Relaxed structures from a DFT study of As on C's site in B4C (Cm)

They can include metastable forms and reference structures, such as a clean host or a free molecule. Learned potentials proposed many of the starting structures, and made any amorphous part.

A periodic cell (AsB96C23, charge +1), relaxed in r2SCAN:
120
Lattice="-4.8622 0 8.8409 -8.7521 -5.594 -0.0004 8.7521 -5.594 0.0004" pbc="T T T"
B -4.357 -8.403 0.006
B -0.003 -5.597 0.003
B -4.355 -2.791 0.005
B 0.912 -9.742 0.455
B -3.489 -6.962 0.535
B 0.867 -7.031 0.528
B 5.26 -6.949 0.531
B -3.486 -4.228 0.534
B 0.865 -4.161 0.527
B 5.262 -4.242 0.531
B 0.914 -1.45 0.454
B -0.533 -10.262 1.329
B -1.979 -9.295 1.34
B -6.322 -6.504 1.281
B -6.322 -4.69 1.28
B -1.979 -1.9 1.338
B -0.533 -0.929 1.33
B -4.924 -7.491 1.415
B -1.988 -7.494 1.35
B 3.813 -7.482 1.434
B -0.574 -6.502 1.438
B 2.381 -6.499 1.353
B -0.574 -4.688 1.435
B 2.381 -4.695 1.351
B -4.923 -3.699 1.416
B -1.987 -3.7 1.353
B 3.814 -3.707 1.437
B 1.011 -9.743 2.181
B 1.013 -1.449 2.18
B -3.43 -6.971 2.278
B 0.937 -7.02 2.277
B 5.328 -6.972 2.279
B -3.428 -4.221 2.277
B 0.936 -4.171 2.277
B 5.329 -4.22 2.278
B -8.578 -5.597 2.592
B -6.855 -5.596 2.699
B -2.553 -8.387 2.795
B 1.808 -5.594 2.798
B -2.554 -2.803 2.795
B -4.354 -8.391 2.903
B 0.015 -5.596 2.912
B -4.355 -2.802 2.902
C 1.056 -8.421 3.084
C -3.309 -5.596 3.103
C 5.401 -5.597 3.095
C 1.056 -2.771 3.085
B -0.287 -8.354 3.571
B -4.649 -5.596 3.588
B 4.054 -5.596 3.551
B -0.287 -2.837 3.571
C -1.623 -8.351 4.102
C -6.003 -5.595 4.064
C 2.738 -5.595 4.096
C -1.624 -2.838 4.101
As -9.328 -5.595 4.292
C -5.089 -8.39 4.391
B 1.925 -8.401 4.42
B -2.446 -5.597 4.429
C -0.707 -5.595 4.406
C -5.088 -2.799 4.391
B 1.924 -2.792 4.421
B 6.168 -5.597 4.468
B -5.954 -6.954 4.942
B 2.8 -6.962 4.943
B -5.952 -4.238 4.941
B 2.802 -4.23 4.943
B -1.664 -9.645 5.019
B -1.566 -7.006 4.958
B -1.569 -4.186 4.958
B -1.662 -1.544 5.015
B -4.453 -9.284 5.774
B -4.438 -7.488 5.759
B -0.056 -6.494 5.777
B -0.056 -4.699 5.775
B -4.439 -3.706 5.761
B -4.454 -1.91 5.773
B -3.048 -10.272 5.888
B -7.368 -7.511 5.899
B 1.365 -7.48 5.856
B -8.783 -6.581 5.931
B -3.013 -6.501 5.866
B -3.013 -4.689 5.863
B -8.784 -4.611 5.93
B -7.368 -3.679 5.899
B 1.366 -3.71 5.859
B -3.047 -0.919 5.89
B -1.514 -9.747 6.738
B -5.864 -6.967 6.698
B -1.488 -7.012 6.705
B 2.878 -6.973 6.687
B -5.864 -4.224 6.697
B -1.49 -4.178 6.705
B 2.88 -4.219 6.686
B -1.514 -1.444 6.736
B -4.993 -8.385 7.206
B -0.612 -5.594 7.224
B -4.994 -2.806 7.206
B -6.771 -8.404 7.339
B -11.163 -5.597 7.332
B -9.371 -5.594 7.266
B -2.412 -5.596 7.338
B -6.772 -2.789 7.338
C -1.352 -8.375 7.546
C -5.739 -5.596 7.525
C 3.024 -5.597 7.485
C -1.35 -2.817 7.546
B -2.694 -8.344 8.002
B -7.075 -5.596 8.019
B 1.686 -5.595 7.981
B -2.694 -2.846 7.999
C -4.037 -8.369 8.476
C -8.413 -5.594 8.534
C 0.351 -5.594 8.504
C -4.037 -2.821 8.475
C -7.495 -8.396 8.822
C -11.86 -5.594 8.773
C -3.135 -5.595 8.825
B 3.918 -5.597 8.771
C -7.495 -2.794 8.822

A periodic cell (AsB96C23, charge -1), relaxed in r2SCAN:
120
Lattice="-4.8622 0 8.8409 -8.7521 -5.594 -0.0004 8.7521 -5.594 0.0004" pbc="T T T"
B -4.359 -8.392 0.005
B 0.897 -9.735 0.474
B 0.858 -7.019 0.515
B 5.26 -6.955 0.519
B -3.487 -6.94 0.532
B -3.487 -4.249 0.526
B 0.849 -4.171 0.521
B 5.255 -4.231 0.526
B 0.899 -1.436 0.483
B -1.992 -9.286 1.349
B -2 -7.489 1.343
B -6.334 -6.493 1.292
B 2.372 -6.494 1.347
B -6.332 -4.682 1.286
B 2.371 -4.697 1.346
B -1.986 -1.899 1.345
B -0.544 -10.259 1.37
B -4.932 -7.484 1.41
B 3.806 -7.478 1.412
B -0.588 -6.502 1.433
B -0.587 -4.688 1.434
B -4.927 -3.691 1.406
B -1.994 -3.699 1.356
B 3.802 -3.702 1.428
B -0.546 -0.916 1.373
B 0.999 -9.742 2.198
B 1.002 -1.434 2.209
B -3.445 -6.967 2.271
B 0.927 -7.019 2.277
B 5.314 -6.963 2.264
B -3.436 -4.208 2.273
B 0.93 -4.172 2.273
B 5.313 -4.216 2.266
B -8.597 -5.591 2.672
B -6.863 -5.585 2.714
B -2.577 -8.371 2.78
B 1.817 -5.595 2.797
B -2.561 -2.789 2.794
B -4.372 -8.394 2.892
B 0.015 -5.592 2.904
B -4.363 -2.785 2.888
C 1.025 -8.417 3.108
C -3.311 -5.587 3.1
C 5.394 -5.589 3.052
C 1.046 -2.778 3.092
B -0.329 -8.388 3.606
B -4.647 -5.596 3.588
B -0.297 -2.774 3.586
B 4.116 -5.61 3.681
C -1.681 -8.323 4.089
C -5.995 -5.59 4.074
C 2.741 -5.594 4.102
C -1.63 -2.798 4.104
C -5.103 -8.388 4.388
B 1.922 -8.396 4.433
B -2.441 -5.576 4.423
C -0.703 -5.586 4.4
As -9.246 -5.419 4.45
C -5.092 -2.785 4.38
B 1.914 -2.799 4.429
B 6.119 -5.576 4.456
B -1.579 -6.993 4.946
B 2.794 -6.953 4.95
B 2.791 -4.237 4.95
B -1.797 -9.649 4.967
B -5.963 -6.957 4.95
B -5.907 -4.219 4.951
B -1.557 -4.161 4.951
B -1.645 -1.46 4.995
B -4.469 -9.281 5.769
B -4.446 -7.483 5.754
B -0.062 -6.499 5.775
B -0.056 -4.702 5.772
B -4.394 -3.671 5.757
B -4.443 -1.888 5.755
B -3.1 -10.286 5.86
B -7.378 -7.551 5.918
B 1.37 -7.486 5.865
B -3.017 -6.487 5.858
B -2.995 -4.672 5.853
B -7.285 -3.677 5.942
B 1.372 -3.728 5.868
B -3.08 -0.89 5.856
B -8.785 -6.63 5.993
B -8.355 -4.905 6.249
B -1.496 -7.013 6.696
B 2.888 -6.963 6.694
B -5.861 -6.947 6.7
B -10.142 -4.172 6.652
B -5.758 -4.211 6.7
B -1.488 -4.177 6.7
B 2.879 -4.215 6.696
B -1.529 -1.44 6.738
B -4.99 -8.377 7.206
B -0.621 -5.595 7.22
B -4.948 -2.783 7.202
B -6.766 -8.401 7.348
B -11.211 -5.583 7.314
B -2.424 -5.595 7.331
B -6.723 -2.778 7.35
B -9.476 -5.63 7.363
C -1.33 -8.392 7.506
C -5.792 -5.574 7.501
C 3.024 -5.59 7.504
B -7.31 -5.482 7.549
C -1.355 -2.828 7.543
B -2.674 -8.406 7.966
B 1.681 -5.589 7.982
B -2.688 -2.818 8.012
C -4.017 -8.37 8.472
C 0.345 -5.591 8.498
C -4.026 -2.804 8.497
C -8.438 -5.608 8.567
C -7.497 -8.38 8.825
C -11.883 -5.585 8.78
B -4.95 -5.599 8.827
C -3.162 -5.592 8.816
B 3.9 -5.588 8.805
B -9.216 -2.796 8.829
C -7.479 -2.805 8.824

A periodic cell (AsB96C23, atomic moments summing to 0.5 μB), relaxed in r2SCAN:
120
Lattice="-4.8622 0 8.8409 -8.7521 -5.594 -0.0004 8.7521 -5.594 0.0004" pbc="T T T"
B -4.355 -8.395 0.009
B -0.025 -5.593 0.001
B -4.355 -2.788 0.004
B 0.904 -9.738 0.458
B 0.865 -7.021 0.526
B -3.487 -6.947 0.534
B 5.258 -6.947 0.534
B -3.486 -4.233 0.53
B 0.862 -4.161 0.527
B 5.26 -4.235 0.533
B 0.908 -1.445 0.462
B -0.538 -10.259 1.335
B -1.984 -9.289 1.344
B -1.991 -7.488 1.349
B -6.325 -6.497 1.284
B -6.325 -4.686 1.28
B -1.982 -1.898 1.343
B -0.538 -0.922 1.339
B -4.925 -7.485 1.414
B 3.811 -7.478 1.433
B -0.58 -6.497 1.437
B 2.38 -6.493 1.357
B -0.579 -4.685 1.435
B 2.38 -4.692 1.354
B -4.925 -3.694 1.412
B -1.99 -3.698 1.353
B 3.811 -3.701 1.437
B 1.007 -9.739 2.182
B 1.011 -1.441 2.186
B -3.434 -6.966 2.277
B 0.933 -7.016 2.279
B 5.323 -6.964 2.281
B -3.431 -4.216 2.275
B 0.933 -4.169 2.278
B 5.322 -4.218 2.278
B -8.586 -5.59 2.608
B -6.859 -5.589 2.701
B -2.56 -8.381 2.791
B 1.811 -5.591 2.802
B -2.557 -2.799 2.796
B -4.361 -8.39 2.899
B 0.014 -5.591 2.909
B -4.361 -2.795 2.899
C 1.044 -8.418 3.092
C -3.307 -5.59 3.105
C 5.396 -5.588 3.085
C 1.049 -2.768 3.088
B -0.303 -8.365 3.579
B -4.649 -5.592 3.582
B 4.082 -5.613 3.647
B -0.295 -2.815 3.577
C -1.641 -8.345 4.104
C -6 -5.59 4.063
C 2.726 -5.592 4.106
C -1.629 -2.826 4.106
As -9.305 -5.559 4.323
C -5.095 -8.386 4.39
B 1.916 -8.398 4.429
B -2.445 -5.588 4.43
C -0.707 -5.59 4.406
C -5.098 -2.795 4.387
B 1.917 -2.787 4.426
B 6.138 -5.592 4.471
B -5.954 -6.95 4.942
B -5.939 -4.231 4.944
B 2.793 -4.23 4.95
B -1.72 -9.652 4.999
B -1.571 -7 4.958
B 2.785 -6.954 4.951
B -1.567 -4.176 4.959
B -1.677 -1.516 5.01
B -4.46 -9.281 5.773
B -4.44 -7.484 5.757
B -0.059 -6.495 5.779
B -0.056 -4.697 5.777
B -4.427 -3.689 5.76
B -4.458 -1.895 5.762
B -3.067 -10.274 5.885
B -7.369 -7.502 5.911
B 1.36 -7.488 5.863
B -3.015 -6.493 5.866
B -3.01 -4.679 5.864
B -7.348 -3.693 5.926
B 1.364 -3.704 5.865
B -3.074 -0.903 5.877
B -8.774 -6.566 5.969
B -8.709 -4.672 5.995
B -1.485 -9.748 6.718
B -5.857 -6.953 6.697
B -1.493 -7.009 6.706
B 2.873 -6.967 6.69
B -5.833 -4.221 6.697
B -1.49 -4.174 6.707
B 2.875 -4.212 6.691
B -1.505 -1.438 6.738
B -4.993 -8.377 7.206
B -0.616 -5.592 7.226
B -4.981 -2.797 7.203
B -6.769 -8.394 7.344
B -11.19 -5.595 7.323
B -9.407 -5.601 7.299
B -2.417 -5.592 7.34
B -6.757 -2.784 7.346
C -1.349 -8.373 7.541
C -5.736 -5.586 7.518
C 3.019 -5.59 7.49
C -1.347 -2.816 7.547
B -7.147 -5.554 7.826
B -2.691 -8.356 7.997
B 1.682 -5.592 7.989
B -2.688 -2.832 8.004
C -4.034 -8.364 8.476
C -8.418 -5.596 8.543
C 0.347 -5.591 8.506
C -4.032 -2.814 8.479
C -7.493 -8.382 8.826
C -11.868 -5.592 8.772
C -3.139 -5.591 8.829
B 3.911 -5.591 8.778
C -7.491 -2.795 8.826

A periodic cell (AsB96C23, charge +1), relaxed in r2SCAN:
120
Lattice="-4.8622 0 8.8409 -8.7521 -5.594 -0.0004 8.7521 -5.594 0.0004" pbc="T T T"
B -4.385 -8.374 0.006
B 0.005 -5.595 0
B -4.386 -2.817 0.008
B 0.83 -9.741 0.494
B -3.481 -6.96 0.502
B 0.876 -7.027 0.528
B 5.216 -6.964 0.54
B -3.476 -4.228 0.502
B 0.874 -4.16 0.529
B 5.219 -4.225 0.538
B 0.83 -1.445 0.492
B -2.02 -9.282 1.337
B -1.986 -7.492 1.324
B -6.438 -6.49 1.294
B -6.438 -4.702 1.293
B -1.984 -3.697 1.325
B -2.02 -1.906 1.337
B -0.624 -10.269 1.396
B -0.567 -6.501 1.432
B 2.379 -6.501 1.359
B -0.567 -4.686 1.43
B 2.379 -4.691 1.356
B -0.624 -0.916 1.398
B 3.792 -7.507 1.463
B -4.957 -7.422 1.454
B -4.953 -3.766 1.46
B 3.793 -3.682 1.463
B 0.871 -9.738 2.23
B 0.873 -1.449 2.229
B -3.387 -6.962 2.264
B 0.939 -7.013 2.277
B 5.313 -6.97 2.282
B -3.379 -4.223 2.264
B 0.938 -4.175 2.278
B 5.314 -4.216 2.281
B -7.132 -5.595 2.625
B -2.556 -8.394 2.807
B 1.819 -5.593 2.8
B -2.555 -2.79 2.808
B -4.342 -8.407 2.936
B -8.822 -5.594 2.855
B -4.397 -5.586 2.894
B 0.029 -5.594 2.921
B -4.341 -2.781 2.937
C 1.072 -8.392 3.097
C -3.016 -5.591 3.069
C 5.445 -5.593 3.1
C 1.072 -2.796 3.096
B -0.269 -8.38 3.578
B 4.104 -5.593 3.58
B -0.268 -2.806 3.579
As -5.915 -5.59 4.01
C -1.604 -8.384 4.089
C 2.769 -5.593 4.088
C -1.603 -2.799 4.09
C -5.052 -8.454 4.428
B 1.928 -8.338 4.43
C -9.467 -5.591 4.38
C -0.658 -5.592 4.436
B 6.317 -5.594 4.422
B 1.927 -2.85 4.427
C -5.051 -2.731 4.429
B -2.369 -5.595 4.451
B -1.558 -9.749 4.945
B -1.554 -1.436 4.945
B -5.885 -7.152 5.028
B -1.532 -7.034 4.969
B 2.818 -6.926 4.959
B 2.821 -4.26 4.958
B -1.537 -4.152 4.971
B -5.882 -4.033 5.032
B -4.415 -9.327 5.794
B -4.387 -7.539 5.804
B -8.792 -6.496 5.761
B -0.037 -6.489 5.798
B -8.793 -4.691 5.759
B -0.038 -4.699 5.796
B -4.386 -3.651 5.808
B -4.415 -1.861 5.792
B -2.993 -10.287 5.858
B -7.376 -7.514 5.869
B 1.376 -7.458 5.87
B -2.993 -6.505 5.864
B -2.994 -4.681 5.863
B -7.375 -3.67 5.873
B 1.376 -3.727 5.871
B -2.992 -0.898 5.859
B -1.481 -9.765 6.694
B -5.853 -6.998 6.727
B -1.479 -7.018 6.713
B 2.884 -6.952 6.706
B -5.851 -4.187 6.728
B -1.481 -4.17 6.714
B 2.885 -4.233 6.704
B -1.479 -1.42 6.693
B -4.985 -8.412 7.232
B -9.357 -5.592 7.207
B -0.612 -5.593 7.235
B -4.984 -2.772 7.233
B -6.786 -8.412 7.339
B -11.161 -5.594 7.311
B -2.403 -5.595 7.338
B -6.786 -2.775 7.34
C -1.359 -8.4 7.531
C -5.717 -5.594 7.508
C 2.976 -5.593 7.523
C -1.36 -2.786 7.529
B -2.706 -8.387 7.992
B -7.061 -5.594 7.983
B 1.639 -5.597 8.011
B -2.706 -2.798 7.993
C -4.042 -8.384 8.505
C -8.4 -5.593 8.493
C 0.309 -5.595 8.541
C -4.042 -2.801 8.506
C -7.52 -8.405 8.813
C -11.924 -5.592 8.775
C -3.124 -5.593 8.824
B 3.851 -5.594 8.82
C -7.521 -2.78 8.815

A periodic cell (AsB96C23, charge -1), relaxed in r2SCAN:
120
Lattice="-4.8622 0 8.8409 -8.7521 -5.594 -0.0004 8.7521 -5.594 0.0004" pbc="T T T"
B 4.338 -8.384 0.027
B 0.85 -9.754 0.496
B -3.509 -6.97 0.519
B 0.86 -7.036 0.517
B 5.223 -6.957 0.511
B -3.478 -4.228 0.497
B 0.876 -4.171 0.516
B 5.235 -4.245 0.515
B 0.848 -1.445 0.504
B -2.011 -9.315 1.314
B -2 -7.526 1.316
B -6.394 -6.505 1.293
B 2.37 -6.499 1.32
B -6.381 -4.699 1.28
B 2.377 -4.707 1.336
B -1.961 -3.674 1.282
B -0.596 -10.28 1.403
B -4.952 -7.486 1.435
B 3.796 -7.45 1.425
B -0.58 -6.514 1.423
B -0.565 -4.683 1.409
B -4.948 -3.713 1.437
B 3.801 -3.716 1.432
B -2.035 -1.862 1.359
B -0.608 -0.909 1.413
B 0.91 -9.746 2.23
B -3.244 -4.299 2.187
B 0.907 -1.442 2.233
B -3.409 -6.995 2.263
B 0.936 -7.019 2.264
B 5.271 -6.977 2.28
B 0.942 -4.184 2.261
B 5.32 -4.241 2.263
B -7.048 -5.595 2.617
B -2.552 -8.42 2.769
B 1.808 -5.605 2.785
B -2.522 -2.797 2.757
B -4.346 -8.408 2.903
B -8.771 -5.597 2.865
B 0.02 -5.598 2.899
C -3.066 -5.665 2.958
C 1.073 -8.394 3.1
C 5.484 -5.598 3.096
C 1.088 -2.804 3.078
B -4.269 -3.193 3.169
B 4.104 -5.777 3.414
B -4.168 -4.862 3.512
B -0.274 -8.395 3.567
B -0.253 -2.81 3.559
As -5.863 -5.562 4.045
C 2.796 -5.622 4.045
C -1.609 -8.403 4.074
C -1.58 -2.806 4.073
C -5.049 -8.474 4.407
C -9.452 -5.597 4.386
B -2.403 -5.606 4.366
C -0.679 -5.601 4.408
B 1.939 -2.861 4.413
B -2.434 -0.012 4.415
B 1.906 -8.333 4.457
C -5.109 -2.752 4.505
B -1.564 -9.762 4.942
B -1.548 -7.034 4.936
B 2.84 -4.289 4.919
B -1.556 -4.165 4.935
B -1.55 -1.447 4.933
B -5.874 -7.157 5.007
B 2.793 -6.93 4.965
B -6.003 -4.047 5.121
B -3 -10.305 5.849
B -4.417 -9.347 5.774
B -4.389 -7.558 5.788
B -8.789 -6.501 5.755
B -3.006 -6.516 5.836
B -0.064 -6.487 5.792
B -8.81 -4.69 5.775
B -3.041 -4.692 5.82
B -0.062 -4.705 5.772
B -4.463 -3.663 5.849
B 1.376 -3.746 5.846
B -4.441 -1.875 5.808
B -7.368 -7.526 5.853
B 1.349 -7.433 5.891
B -7.433 -3.639 5.926
B -3 -0.916 5.852
B -1.498 -9.776 6.693
B -5.854 -7.01 6.712
B -1.5 -7.025 6.691
B 2.868 -6.941 6.717
B -1.515 -4.18 6.682
B 2.885 -4.248 6.685
B -1.481 -1.435 6.681
B -5.906 -4.176 6.784
B -4.985 -8.427 7.215
B -9.365 -5.605 7.203
B -0.639 -5.599 7.215
B -6.787 -8.425 7.321
B -11.165 -5.607 7.304
B -2.421 -5.609 7.312
B -5.02 -2.769 7.263
B -6.824 -2.74 7.366
C -1.371 -8.402 7.52
C -5.745 -5.613 7.516
C 2.987 -5.585 7.536
C -1.371 -2.806 7.513
B -2.705 -8.393 8.009
B -7.084 -5.601 8.002
B 1.638 -5.615 7.992
B -2.713 -2.803 7.987
C -4.049 -8.398 8.497
C -8.423 -5.605 8.487
C 0.304 -5.589 8.496
C -4.046 -2.8 8.511
C -7.514 -8.417 8.799
C -11.91 -5.603 8.774
B -4.87 -5.604 8.834
C -3.142 -5.601 8.802
B 3.867 -5.599 8.828
B -0.498 -2.808 8.838
C -7.536 -2.747 8.806

A periodic cell (AsB96C23, atomic moments summing to 0.6 μB), relaxed in r2SCAN:
120
Lattice="-4.8622 0 8.8409 -8.7521 -5.594 -0.0004 8.7521 -5.594 0.0004" pbc="T T T"
B -4.391 -2.859 0.043
B 4.361 -2.813 0.006
B 0.818 -9.757 0.487
B -3.512 -6.979 0.526
B 0.872 -7.045 0.528
B -3.425 -4.263 0.498
B 5.226 -4.256 0.529
B 0.902 -4.181 0.518
B 0.833 -1.453 0.496
B 5.206 -6.99 0.557
B -1.885 -3.63 1.248
B -2.019 -9.311 1.325
B -2.005 -7.517 1.333
B -6.423 -6.523 1.302
B -6.444 -4.735 1.255
B 2.395 -4.725 1.349
B -2.017 -1.872 1.342
B -0.615 -10.28 1.399
B -4.963 -7.489 1.441
B -0.576 -6.513 1.426
B 2.384 -6.531 1.361
B -0.529 -4.687 1.407
B -4.98 -3.833 1.447
B 3.8 -3.719 1.443
B -0.622 -0.907 1.397
B 3.792 -7.554 1.478
B 0.892 -9.753 2.225
B -2.95 -4.419 2.183
B 0.878 -1.453 2.228
B -3.427 -6.981 2.28
B 0.931 -7.026 2.277
B 0.956 -4.188 2.268
B 5.316 -4.248 2.272
B -3.451 -1.445 2.304
B -7.099 -5.611 2.626
B -2.557 -8.413 2.782
B 1.815 -5.61 2.798
B -2.486 -2.831 2.776
B -4.345 -8.41 2.912
B -8.801 -5.604 2.86
B 0.019 -5.601 2.909
B -4.436 -4.701 2.917
C -3.132 -5.628 3.014
B -4.363 -2.889 3.013
C 1.065 -8.404 3.101
C 5.439 -5.636 3.104
C 1.086 -2.808 3.08
B -0.28 -8.399 3.575
B 4.095 -5.617 3.567
B -0.246 -2.811 3.585
As -5.826 -5.511 3.973
C -1.615 -8.4 4.084
C 2.762 -5.597 4.089
C -1.578 -2.811 4.094
C -5.044 -8.466 4.412
B 1.91 -8.334 4.448
C -9.469 -5.596 4.381
B -2.46 -5.612 4.417
C -0.705 -5.601 4.411
B 1.947 -2.834 4.408
B -2.442 -0.018 4.424
C -5.087 -2.713 4.485
B -1.57 -9.76 4.946
B 2.818 -4.257 4.949
B -1.552 -1.448 4.943
B -5.831 -7.124 4.978
B -1.559 -7.037 4.951
B 2.795 -6.917 4.983
B -1.567 -4.176 4.955
B -5.95 -4.035 5.084
B -8.788 -6.492 5.75
B -4.421 -9.34 5.788
B -4.38 -7.555 5.798
B -7.355 -7.489 5.836
B -0.062 -6.487 5.785
B -8.808 -4.689 5.767
B -0.06 -4.701 5.782
B -4.429 -3.652 5.829
B -4.438 -1.857 5.817
B -3.001 -10.304 5.859
B 1.35 -7.446 5.878
B -3.002 -6.522 5.86
B -3.026 -4.691 5.853
B -7.409 -3.656 5.903
B 1.368 -3.714 5.851
B -2.995 -0.914 5.863
B -1.493 -9.779 6.699
B -5.841 -6.991 6.699
B -1.485 -7.033 6.707
B 2.858 -6.943 6.726
B -1.501 -4.184 6.7
B 2.873 -4.231 6.696
B -1.473 -1.437 6.689
B -5.884 -4.178 6.756
B -4.99 -8.416 7.221
B -9.357 -5.605 7.207
B -0.628 -5.606 7.227
B -6.79 -8.404 7.322
B -11.163 -5.612 7.31
B -2.413 -5.612 7.327
B -5.005 -2.771 7.252
B -6.811 -2.758 7.352
C -1.359 -8.416 7.545
C -5.713 -5.6 7.506
C 2.958 -5.579 7.532
C -1.363 -2.807 7.52
B -2.706 -8.403 8.005
B -7.06 -5.627 7.974
B 1.628 -5.619 8.039
B -2.707 -2.803 7.99
C -4.049 -8.398 8.497
C -8.394 -5.626 8.482
C 0.288 -5.63 8.537
C -4.041 -2.811 8.508
C -7.523 -8.416 8.808
C -11.933 -5.612 8.766
B -4.848 -5.609 8.833
C -3.116 -5.618 8.819
B 3.846 -5.6 8.819
C -7.523 -2.785 8.803

A periodic cell (AsB96C23, charge +3), relaxed in r2SCAN:
120
Lattice="-4.8622 0 8.8409 -8.7521 -5.594 -0.0004 8.7521 -5.594 0.0004" pbc="T T T"
B 4.372 -2.811 -0.001
B 0.835 -9.765 0.495
B -3.528 -6.955 0.535
B 0.842 -7.048 0.515
B 5.233 -6.96 0.513
B -3.532 -4.255 0.49
B 0.837 -4.166 0.519
B 5.231 -4.239 0.534
B 0.842 -1.456 0.489
B -6.396 -6.524 1.255
B 2.349 -6.492 1.327
B -6.403 -4.707 1.252
B 2.353 -4.696 1.341
B -2.036 -3.734 1.339
B -2.009 -1.915 1.319
B -0.592 -10.288 1.424
B -2.015 -9.291 1.353
B -4.978 -7.494 1.414
B -2.029 -7.481 1.372
B 3.77 -7.464 1.381
B -0.599 -6.517 1.43
B -0.605 -4.706 1.434
B -5.002 -3.698 1.394
B 3.781 -3.713 1.434
B -0.584 -0.926 1.427
B 0.935 -9.774 2.233
B 0.93 -1.453 2.232
B -3.497 -6.957 2.304
B 0.929 -7.035 2.255
B 5.283 -6.955 2.258
B -3.547 -4.227 2.262
B 0.91 -4.187 2.272
B 5.3 -4.225 2.275
B -6.948 -5.616 2.61
B -2.586 -8.389 2.805
B 1.799 -5.605 2.785
B -2.625 -2.805 2.755
B -4.378 -8.417 2.918
B -8.721 -5.616 2.886
B 0.011 -5.631 2.892
B -4.452 -2.735 2.863
C 1.067 -8.41 3.073
C 5.434 -5.606 3.094
C 1.044 -2.804 3.104
C -3.604 -5.55 3.221
B -0.285 -8.43 3.527
B -0.322 -2.903 3.495
B 4.09 -5.575 3.575
As -5.557 -5.624 3.912
C -1.613 -8.42 4.076
C 2.745 -5.6 4.07
B -3.064 -4.075 4.1
C -1.669 -2.862 4.093
C -5.071 -8.488 4.417
B 1.897 -8.366 4.405
B -2.493 -5.713 4.444
C -0.699 -5.66 4.386
C -9.445 -5.63 4.37
B 1.923 -2.854 4.42
C -5.115 -2.701 4.373
B -2.428 -0.023 4.397
B -1.553 -9.783 4.929
B 2.787 -6.92 4.945
B -1.571 -1.463 4.947
B -5.86 -7.145 4.997
B -1.551 -7.099 4.951
B -1.491 -4.251 4.962
B 2.808 -4.274 4.953
B -5.879 -4.081 4.96
B -8.79 -4.73 5.743
B -4.405 -3.587 5.677
B -2.99 -10.309 5.838
B -4.422 -9.363 5.785
B -4.404 -7.586 5.806
B -7.37 -7.509 5.846
B -8.795 -6.534 5.75
B -0.061 -6.53 5.773
B -0.02 -4.749 5.788
B -7.363 -3.73 5.832
B -4.43 -1.831 5.768
B -2.996 -0.907 5.841
B 1.363 -7.499 5.854
B -3.024 -6.555 5.882
B -2.973 -4.728 5.86
B 1.372 -3.729 5.862
B -5.852 -7.017 6.711
B -1.506 -7.048 6.702
B 2.875 -6.968 6.694
B 2.875 -4.255 6.706
B -10.231 -4.196 6.675
B -5.823 -4.229 6.676
B -1.488 -4.188 6.714
B -1.488 -1.446 6.686
B -4.994 -8.441 7.231
B -9.361 -5.619 7.198
B -0.634 -5.614 7.229
B -4.956 -2.782 7.2
B -6.79 -8.41 7.343
B -11.163 -5.614 7.297
B -6.763 -2.828 7.32
B -2.428 -5.622 7.359
C -1.372 -8.418 7.505
C -5.729 -5.605 7.479
C 2.983 -5.618 7.526
C -1.363 -2.817 7.512
B -2.715 -8.435 7.999
B -7.079 -5.628 7.961
B 1.65 -5.585 8.01
B -2.693 -2.789 8.031
C -4.052 -8.406 8.503
C -8.415 -5.61 8.495
C 0.311 -5.598 8.508
C -4.047 -2.814 8.49
C -7.521 -8.394 8.83
B -0.503 -8.402 8.818
C -11.915 -5.612 8.758
B -4.896 -5.609 8.831
C -3.168 -5.6 8.819
B 3.862 -5.612 8.824
C -7.51 -2.826 8.814
